Relaxed structures: P42/mnm TaO2(100) on Pnma CaTiO3(001)

6 cells of TaO2(100) on 2 of CaTiO3(001), with [001] along [100]; the film is strained by +2.7% and −4.6% in the plane and +0.2% along its normal. The learned potential PET-MAD placed the film on the substrate, for up to three pairs of terminations. DFT then relaxed up to 6 Å on each side of the interface, with the rest of the substrate held and the rest of the film rigid, and the same atoms of each slab alone.

The interface (28 Ca, 144 O, 30 Ta and 28 Ti atoms), relaxed in r2SCAN+rVV10:
230
Lattice="5.4441 0 0 0 15.2399 0 0 0 44.8" pbc="T T F"
O 1.772 0.066 6.923
O 1.772 3.748 6.923
O 1.772 7.685 6.923
O 1.772 11.368 6.923
O 5.259 5.718 7.397
O 5.259 13.337 7.397
Ca 2.885 5.718 7.623
Ca 2.885 13.338 7.623
Ca 2.925 1.908 7.834
Ti 0.284 7.574 7.849
Ca 2.925 9.528 7.834
Ti 0.284 15.194 7.849
O 5.277 1.907 7.861
Ti 0.283 3.86 7.85
O 5.277 9.527 7.861
Ti 0.283 11.48 7.85
O 3.809 4.017 8.931
O 3.809 7.417 8.931
O 3.809 11.637 8.931
O 3.809 15.037 8.931
O 1.05 4.062 9.479
O 1.051 7.368 9.476
O 1.05 11.682 9.479
O 1.051 14.988 9.476
O 2.573 1.905 10.109
O 2.573 9.525 10.109
Ti 2.793 0.005 10.484
Ti 2.794 3.811 10.486
Ca 5.234 5.717 10.502
Ti 2.793 7.625 10.484
Ti 2.794 11.431 10.486
Ca 5.234 13.337 10.502
Ca 0.244 1.906 10.559
Ca 0.244 9.526 10.559
O 2.837 5.715 10.899
O 2.837 13.335 10.899
O 4.298 0.312 11.633
O 4.297 3.498 11.633
O 4.298 7.932 11.633
O 4.297 11.118 11.633
O 1.579 0.304 12.07
O 1.579 3.506 12.07
O 1.579 7.924 12.07
O 1.579 11.126 12.07
O 0.099 5.715 12.784
O 0.099 13.335 12.784
Ca 2.947 1.905 13.148
Ca 2.947 9.525 13.148
Ti 0 0 13.192
Ti 0 3.81 13.192
Ca 2.497 5.715 13.236
Ti 0 7.62 13.192
Ti 0 11.43 13.192
Ca 2.497 13.335 13.236
O 5.345 1.905 13.6
O 5.345 9.525 13.6
O 3.865 4.114 14.314
O 3.865 7.316 14.314
O 3.865 11.734 14.314
O 3.865 14.936 14.314
O 1.143 4.114 14.751
O 1.143 7.316 14.751
O 1.143 11.734 14.751
O 1.143 14.936 14.751
O 2.623 1.905 15.465
O 2.623 9.525 15.465
Ca 5.219 5.715 15.829
Ca 5.219 13.335 15.829
Ti 2.722 0 15.873
Ca 0.225 1.905 15.917
Ti 2.722 3.81 15.873
Ti 2.722 7.62 15.873
Ca 0.225 9.525 15.917
Ti 2.722 11.43 15.873
O 2.821 5.715 16.281
O 2.821 13.335 16.281
O 4.302 0.304 16.995
O 4.302 3.506 16.995
O 4.302 7.924 16.995
O 4.302 11.126 16.995
O 1.579 0.304 17.433
O 1.579 3.506 17.433
O 1.579 7.924 17.433
O 1.579 11.126 17.433
O 0.099 5.715 18.146
O 0.099 13.335 18.146
Ca 2.947 1.905 18.511
Ca 2.947 9.525 18.511
Ti 0 0 18.554
Ti 0 3.81 18.554
Ca 2.497 5.715 18.598
Ti 0 7.62 18.554
Ti 0 11.43 18.554
Ca 2.497 13.335 18.598
O 5.345 1.905 18.963
O 5.345 9.525 18.963
O 3.848 4.088 19.692
O 3.855 7.34 19.693
O 3.869 11.745 19.71
O 3.85 14.929 19.678
O 1.117 7.357 20.128
O 1.159 11.754 20.12
O 1.135 14.926 20.123
O 1.098 4.098 20.153
O 2.59 1.917 20.813
O 2.628 9.528 20.863
Ca 5.173 13.334 21.117
Ti 2.691 0.005 21.221
Ca 0.207 1.947 21.233
Ti 2.716 3.824 21.19
Ca 5.241 5.791 21.183
Ti 2.744 7.656 21.216
Ti 2.671 11.479 21.249
Ca 0.206 9.465 21.314
O 2.78 5.707 21.533
O 2.828 13.338 21.713
O 4.297 0.366 22.295
O 4.312 11.091 22.411
O 4.196 3.489 22.474
O 4.18 7.872 22.49
O 1.58 0.36 22.783
O 1.548 3.489 22.846
O 1.549 11.065 22.794
O 1.492 7.93 22.861
O 5.412 5.68 23.424
O 0.127 13.344 23.384
Ca 3.037 9.538 23.625
Ti 5.411 0.076 23.792
Ti 0.062 3.845 23.819
Ca 2.868 6.003 23.767
Ca 2.928 1.922 23.877
Ti 5.433 11.598 23.898
Ca 2.544 13.301 24.099
Ti 0.201 7.566 24.267
O 5.274 1.892 24.419
O 5.243 9.43 24.853
O 3.896 14.86 24.934
O 4.015 11.688 25.142
O 1.427 6.835 25.404
O 4.219 6.948 25.414
O 1.246 11.912 25.38
O 2.967 4.552 25.453
O 0.966 14.992 25.454
O 0.212 4.33 25.633
O 2.623 9.456 25.738
O 3.015 1.692 26.089
Ta 4.613 0.426 26.615
Ta 4.202 10.326 26.609
Ta 1.615 5.34 26.734
Ta 4.315 5.552 26.719
Ta 1.519 10.671 26.751
Ta 1.843 0.526 26.978
O 0.231 9.412 27.742
O 3.204 14.569 27.789
O 0.321 14.552 27.869
O 2.98 4.451 27.988
O 4.437 11.96 27.965
O 4.467 1.877 28.109
O 0.295 4.54 28.077
O 1.679 6.931 28.068
O 4.349 6.967 28.12
O 3.066 9.591 28.111
O 1.747 12.053 28.116
O 1.62 1.898 28.309
Ta 3.117 2.965 29.244
Ta 0.337 8.003 29.205
Ta 2.973 8.024 29.202
Ta 0.3 13.08 29.174
Ta 3.14 13.051 29.191
Ta 0.258 3 29.267
O 1.725 14.186 30.285
O 4.442 14.184 30.346
O 1.716 3.996 30.409
O 1.605 9.095 30.377
O 4.441 9.074 30.383
O 4.356 3.975 30.47
O 3.044 1.483 30.62
O 0.311 6.534 30.561
O 0.331 11.659 30.598
O 3.067 11.668 30.604
O 0.333 1.542 30.694
O 3.064 6.609 30.664
Ta 1.693 0.381 31.691
Ta 4.415 0.381 31.691
Ta 1.693 5.461 31.691
Ta 4.415 5.461 31.691
Ta 1.693 10.541 31.691
Ta 4.415 10.541 31.691
O 0.33 4.366 32.815
O 3.052 4.366 32.815
O 0.33 9.446 32.815
O 3.052 9.446 32.815
O 0.33 14.526 32.815
O 3.052 14.526 32.815
O 1.695 1.781 33.139
O 4.417 1.781 33.139
O 1.695 6.861 33.139
O 4.417 6.861 33.139
O 1.695 11.941 33.139
O 4.417 11.941 33.139
Ta 0.334 2.938 34.156
Ta 3.056 2.938 34.156
Ta 0.334 8.018 34.156
Ta 3.056 8.018 34.156
Ta 0.334 13.098 34.156
Ta 3.056 13.098 34.156
O 1.693 4.039 35.312
O 4.415 4.039 35.312
O 1.693 9.119 35.312
O 4.415 9.119 35.312
O 1.693 14.199 35.312
O 4.415 14.199 35.312
O 0.33 1.652 35.748
O 3.052 1.652 35.748
O 0.33 6.732 35.748
O 3.052 6.732 35.748
O 0.33 11.812 35.748
O 3.052 11.812 35.748
Ta 1.694 0.386 36.564
Ta 4.416 0.386 36.564
Ta 1.694 5.466 36.564
Ta 4.416 5.466 36.564
Ta 1.694 10.546 36.564
Ta 4.416 10.546 36.564
O 0.331 0.09 37.912
O 3.053 0.09 37.912
O 0.331 5.17 37.912
O 3.053 5.17 37.912
O 0.331 10.25 37.912
O 3.053 10.25 37.912

The strained slab of P42/mnm TaO2(100) alone (60 O and 30 Ta atoms), relaxed in r2SCAN+rVV10:
90
Lattice="5.4441 0 0 0 15.2399 0 0 0 25.6" pbc="T T F"
O 3.016 0.235 6.507
O 3.016 5.314 6.507
O 3.016 10.396 6.507
O 0.294 1.493 6.947
O 0.294 6.574 6.947
O 0.294 11.653 6.947
Ta 1.694 0.519 7.879
Ta 4.337 0.519 7.879
Ta 1.694 5.599 7.879
Ta 4.337 5.599 7.879
Ta 1.694 10.678 7.878
Ta 4.337 10.68 7.88
O 0.293 4.433 8.848
O 0.293 9.513 8.847
O 0.293 14.593 8.848
O 3.016 4.394 8.928
O 3.016 9.473 8.926
O 3.016 14.553 8.926
O 1.674 1.917 9.263
O 4.357 1.917 9.262
O 1.674 6.996 9.264
O 4.357 6.996 9.263
O 1.673 12.075 9.262
O 4.357 12.077 9.264
Ta 0.293 3.022 10.341
Ta 0.293 8.101 10.341
Ta 0.294 13.181 10.341
Ta 3.016 3.036 10.362
Ta 3.016 8.115 10.362
Ta 3.013 13.196 10.362
O 1.637 4.174 11.436
O 4.394 4.175 11.437
O 1.638 9.254 11.436
O 4.393 9.255 11.437
O 1.637 14.335 11.437
O 4.393 14.333 11.436
O 3.016 1.625 11.768
O 0.293 1.659 11.775
O 0.293 6.739 11.776
O 3.015 6.705 11.768
O 0.294 11.819 11.775
O 3.015 11.785 11.768
Ta 1.655 0.49 12.824
Ta 4.377 0.49 12.824
Ta 1.655 5.57 12.824
Ta 4.377 5.57 12.824
Ta 1.655 10.65 12.824
Ta 4.377 10.65 12.824
O 0.292 4.475 13.949
O 3.014 4.475 13.949
O 0.292 9.555 13.949
O 3.014 9.555 13.949
O 0.292 14.634 13.949
O 3.014 14.634 13.949
O 1.657 1.889 14.273
O 4.379 1.889 14.273
O 1.657 6.969 14.273
O 4.379 6.969 14.273
O 1.657 12.049 14.273
O 4.379 12.049 14.273
Ta 0.295 3.046 15.289
Ta 3.017 3.046 15.289
Ta 0.295 8.126 15.289
Ta 3.017 8.126 15.289
Ta 0.295 13.206 15.289
Ta 3.017 13.206 15.289
O 1.655 4.147 16.446
O 4.377 4.147 16.446
O 1.655 9.227 16.446
O 4.377 9.227 16.446
O 1.655 14.307 16.446
O 4.377 14.307 16.446
O 0.291 1.76 16.881
O 3.014 1.76 16.881
O 0.291 6.84 16.881
O 3.014 6.84 16.881
O 0.291 11.921 16.881
O 3.014 11.921 16.881
Ta 1.655 0.494 17.697
Ta 4.377 0.494 17.697
Ta 1.655 5.574 17.697
Ta 4.377 5.574 17.697
Ta 1.655 10.654 17.697
Ta 4.377 10.654 17.697
O 0.292 0.198 19.045
O 3.014 0.198 19.045
O 0.292 5.278 19.045
O 3.014 5.278 19.045
O 0.292 10.358 19.045
O 3.014 10.358 19.045
